Relaxed structures: I41/a BaWO4(101) on I-42d SiO2(110)

2 cells of BaWO4(101) on 3 of SiO2(110), with [11-1] along [001]; the film is strained by +1.6% and −3.5% in the plane and +1.3% along its normal. The learned potential PET-MAD placed the film on the substrate, for up to three pairs of terminations. DFT then relaxed up to 6 Å on each side of the interface, with the rest of the substrate held and the rest of the film rigid, and the same atoms of each slab alone.

The interface (16 Ba, 130 O, 33 Si and 16 W atoms), relaxed in r2SCAN+rVV10:
195
Lattice="-5.2997 5.0174 0 -4.4754 -10.0349 0 0 0 53.76" pbc="T T F"
O -3.749 -7.956 7.3
O -4.024 -2.938 7.3
O -4.299 2.079 7.3
Si -7.87 -2.54 8.156
Si -2.845 -2.54 8.156
Si -3.119 2.477 8.156
O -7.005 -6.091 8.434
O -7.28 -1.074 8.434
O -2.255 -1.074 8.434
O -7.041 -3.53 9.122
O -2.016 -3.53 9.122
O -2.291 1.488 9.122
Si -7.246 -5.047 9.645
Si -7.521 -0.03 9.645
Si -2.496 -0.03 9.645
O -8.75 -5.293 10.177
O -3.725 -5.293 10.177
O -4 -0.275 10.177
O -6.236 -5.298 10.872
O -6.51 -0.281 10.872
O -1.485 -0.281 10.872
Si -9.764 -5.018 11.399
Si -4.739 -5.018 11.399
Si -5.013 0 11.399
O -4.287 -8.507 11.886
O -4.562 -3.489 11.886
O -4.837 1.528 11.886
O -4.425 -6.001 12.637
O -4.7 -0.984 12.637
O -4.975 4.034 12.637
Si -4.613 -7.526 13.128
Si -4.888 -2.509 13.128
Si -5.162 2.509 13.128
O -6.125 -7.797 13.619
O -6.4 -2.779 13.619
O -1.375 -2.779 13.619
O -3.613 -7.797 14.365
O -3.888 -2.779 14.365
O -4.162 2.238 14.365
Si -7.4 -2.509 14.856
Si -2.375 -2.509 14.856
Si -2.65 2.509 14.856
O -6.938 -6.001 15.347
O -7.213 -0.984 15.347
O -2.188 -0.984 15.347
O -7.075 -3.492 16.092
O -2.05 -3.492 16.092
O -2.325 1.525 16.092
Si -7.263 -5.017 16.583
Si -2.238 -5.017 16.583
Si -2.513 0 16.583
O -8.775 -5.288 17.074
O -3.75 -5.288 17.074
O -4.025 -0.271 17.074
O -6.263 -5.288 17.82
O -6.537 -0.271 17.82
O -1.512 -0.271 17.82
Si -4.75 -5.017 18.31
Si -5.025 0 18.31
Si 0 0 18.31
O -4.288 -8.51 18.801
O -4.563 -3.492 18.801
O -4.837 1.525 18.801
O -4.425 -6.001 19.547
O -4.7 -0.984 19.547
O -4.975 4.034 19.547
Si -4.613 -7.526 20.038
Si -4.888 -2.509 20.038
Si -5.162 2.509 20.038
O -6.395 -2.81 20.514
O -1.398 -2.765 20.467
O -6.108 -7.733 20.631
O -3.57 -7.796 21.264
O -3.893 -2.784 21.277
O -4.195 2.187 21.265
Si -2.37 -2.509 21.725
Si -7.353 -2.566 21.787
Si -2.717 2.488 21.822
O -2.18 -0.994 22.231
O -7.101 -1.054 22.311
O -7.189 -6.037 22.392
O -1.988 -3.507 22.926
O -6.931 -3.554 23.004
O -2.481 1.469 23.029
Si -2.394 -0.058 23.528
Si -7.305 0.013 23.495
Si -7.096 -5.026 23.645
O -4.394 -7.746 24.223
O -3.423 -5.244 24.228
O -3.7 -0.56 24.333
O -1.125 -0.126 24.505
O -5.918 -5.568 24.624
O -8.357 -4.986 24.66
O -6.226 -0.075 24.681
Si -4.469 -6.27 24.911
Si -4.429 -9.189 25.021
Si -4.737 0.255 25.302
O -4.402 1.753 25.558
O -4.205 -6.368 26.488
O -4.629 -8.867 26.572
O -4.902 -0.561 26.762
Ba -7.357 -6.69 26.905
Ba -2.373 -4.191 27.054
O -7.437 -3.946 27.531
O -2.436 -1.679 27.796
W -8.749 -2.844 27.855
O -4.705 -3.551 28.032
O -5.039 3.755 28.147
W -3.761 -0.633 28.242
O -7.827 -1.386 28.381
O -3.112 0.993 28.432
O -5.931 -6.019 29.133
O -6.247 1.35 29.249
O -4.172 -8.402 29.364
W -5.336 -4.364 29.478
W -5.683 3.026 29.598
O -4.497 -1.142 29.765
O -6.556 -3.432 30.392
O -1.597 -0.937 30.408
O -3.934 -4.46 30.579
O -4.294 2.994 30.717
Ba -6.976 -0.791 30.819
Ba -1.984 1.762 30.79
Ba -8.244 -4.675 32.109
Ba -3.356 -2.166 32.109
O -6.003 -6.048 32.334
O -6.415 1.478 32.334
O -3.325 -7.038 32.638
O -3.738 0.488 32.638
O -5.815 -1.707 33.081
O -0.927 0.802 33.081
W -4.592 -6.053 33.424
W -5.004 1.473 33.424
O -3.982 -4.401 33.643
O -4.394 3.125 33.643
O -6.903 -3.994 34.461
O -2.015 -1.485 34.461
W -6.301 -2.339 34.681
W -1.413 0.169 34.681
O -5.08 -6.684 35.023
O -5.492 0.842 35.023
O -7.57 -1.36 35.469
O -2.683 1.149 35.469
O -4.476 -9.867 35.768
O -4.888 -2.341 35.768
Ba -7.537 -6.231 35.996
Ba -2.65 -3.722 35.996
Ba -3.894 -7.606 37.299
Ba -4.306 -0.08 37.299
O -6.953 -3.963 37.523
O -2.065 -1.454 37.523
O -4.275 -4.952 37.828
O -4.687 2.574 37.828
O -6.352 -7.148 38.271
O -6.764 0.379 38.271
W -5.542 -3.967 38.613
W -0.654 -1.458 38.613
O -4.52 -9.841 38.833
O -4.932 -2.315 38.833
O -7.853 -1.908 39.651
O -2.965 0.601 39.651
W -6.838 -7.78 39.871
W -7.25 -0.254 39.871
O -6.029 -4.599 40.213
O -1.142 -2.09 40.213
O -3.22 -4.292 40.659
O -3.632 3.235 40.659
O -5.426 -7.782 40.958
O -5.838 -0.256 40.958
Ba -8.487 -4.145 41.185
Ba -3.6 -1.636 41.185
Ba -4.895 -5.512 42.485
Ba -5.307 2.014 42.485
O -7.936 -1.873 42.696
O -3.048 0.636 42.696
O -5.29 -2.879 43.027
O -0.402 -0.37 43.027
O -7.312 -5.146 43.641
O -2.425 -2.637 43.641
W -6.528 -1.844 43.789
W -1.64 0.665 43.789
O -5.439 -7.723 43.982
O -5.851 -0.197 43.982
O -3.794 -4.883 44.944
O -4.206 2.644 44.944
W -7.923 -5.78 45.205
W -3.035 -3.271 45.205
O -7.071 -2.372 45.384
O -2.183 0.137 45.384
O -9.085 -4.656 45.928
O -4.197 -2.148 45.928
Ba -4.246 -7.154 46.234
Ba -4.658 0.372 46.234
O -6.607 -6.04 46.362
O -1.719 -3.531 46.362

The strained slab of I41/a BaWO4(101) alone (16 Ba, 64 O and 16 W atoms), relaxed in r2SCAN+rVV10:
96
Lattice="-5.2997 5.0174 0 -4.4754 -10.0349 0 0 0 33.6" pbc="T T F"
O -4.844 -7.858 7.153
O -5.256 -0.331 7.154
Ba -7.201 -6.723 7.284
Ba -2.313 -4.213 7.284
O -7.661 -4.201 7.615
O -2.773 -1.692 7.615
O -4.801 -3.957 8.055
O -5.213 3.569 8.055
W -8.832 -3.073 8.32
W -3.944 -0.564 8.321
O -8.08 -1.455 8.559
O -3.193 1.054 8.56
O -5.972 -6.15 9.486
O -6.384 1.377 9.486
W -5.337 -4.483 9.654
W -5.749 3.044 9.654
O -4.153 -8.728 9.875
O -4.565 -1.202 9.876
O -6.591 -3.457 10.406
O -1.703 -0.948 10.406
O -3.92 -4.441 10.733
O -4.332 3.085 10.733
Ba -6.974 -0.833 10.974
Ba -2.086 1.676 10.974
Ba -8.263 -4.702 12.261
Ba -3.375 -2.193 12.261
O -6.022 -6.076 12.485
O -6.434 1.45 12.485
O -3.345 -7.065 12.79
O -3.757 0.461 12.79
O -5.834 -1.734 13.233
O -0.946 0.774 13.233
W -4.611 -6.08 13.575
W -5.024 1.446 13.575
O -4.001 -4.428 13.795
O -4.413 3.098 13.795
O -6.922 -4.021 14.613
O -2.034 -1.512 14.613
W -6.32 -2.367 14.833
W -1.432 0.142 14.833
O -5.099 -6.712 15.175
O -5.511 0.815 15.175
O -7.589 -1.387 15.621
O -2.702 1.122 15.621
O -4.495 -9.895 15.92
O -4.907 -2.368 15.92
Ba -7.557 -6.258 16.148
Ba -2.669 -3.749 16.148
Ba -3.913 -7.634 17.451
Ba -4.325 -0.108 17.451
O -6.972 -3.99 17.675
O -2.084 -1.481 17.675
O -4.294 -4.979 17.98
O -4.706 2.547 17.98
O -6.371 -7.175 18.423
O -6.783 0.351 18.423
W -5.561 -3.994 18.765
W -0.674 -1.486 18.765
O -4.539 -9.869 18.985
O -4.951 -2.342 18.985
O -7.872 -1.935 19.803
O -2.984 0.573 19.803
W -7.27 -0.281 20.023
W -2.382 2.228 20.023
O -6.048 -4.626 20.365
O -1.161 -2.117 20.365
O -3.239 -4.319 20.811
O -3.651 3.208 20.811
O -5.445 -7.809 21.11
O -5.857 -0.283 21.11
Ba -8.506 -4.172 21.337
Ba -3.619 -1.664 21.337
Ba -4.914 -5.539 22.637
Ba -5.326 1.987 22.637
O -7.955 -1.9 22.848
O -3.067 0.609 22.848
O -5.309 -2.906 23.179
O -0.421 -0.397 23.179
O -7.332 -5.173 23.793
O -2.444 -2.664 23.793
W -6.547 -1.871 23.941
W -1.659 0.638 23.941
O -5.458 -7.75 24.134
O -5.87 -0.224 24.134
O -3.813 -4.91 25.095
O -4.225 2.616 25.095
W -7.942 -5.807 25.357
W -3.054 -3.298 25.357
O -7.09 -2.399 25.536
O -2.202 0.11 25.536
O -9.104 -4.684 26.08
O -4.216 -2.175 26.08
Ba -4.265 -7.181 26.386
Ba -4.677 0.345 26.386
O -6.626 -6.067 26.514
O -1.738 -3.558 26.514
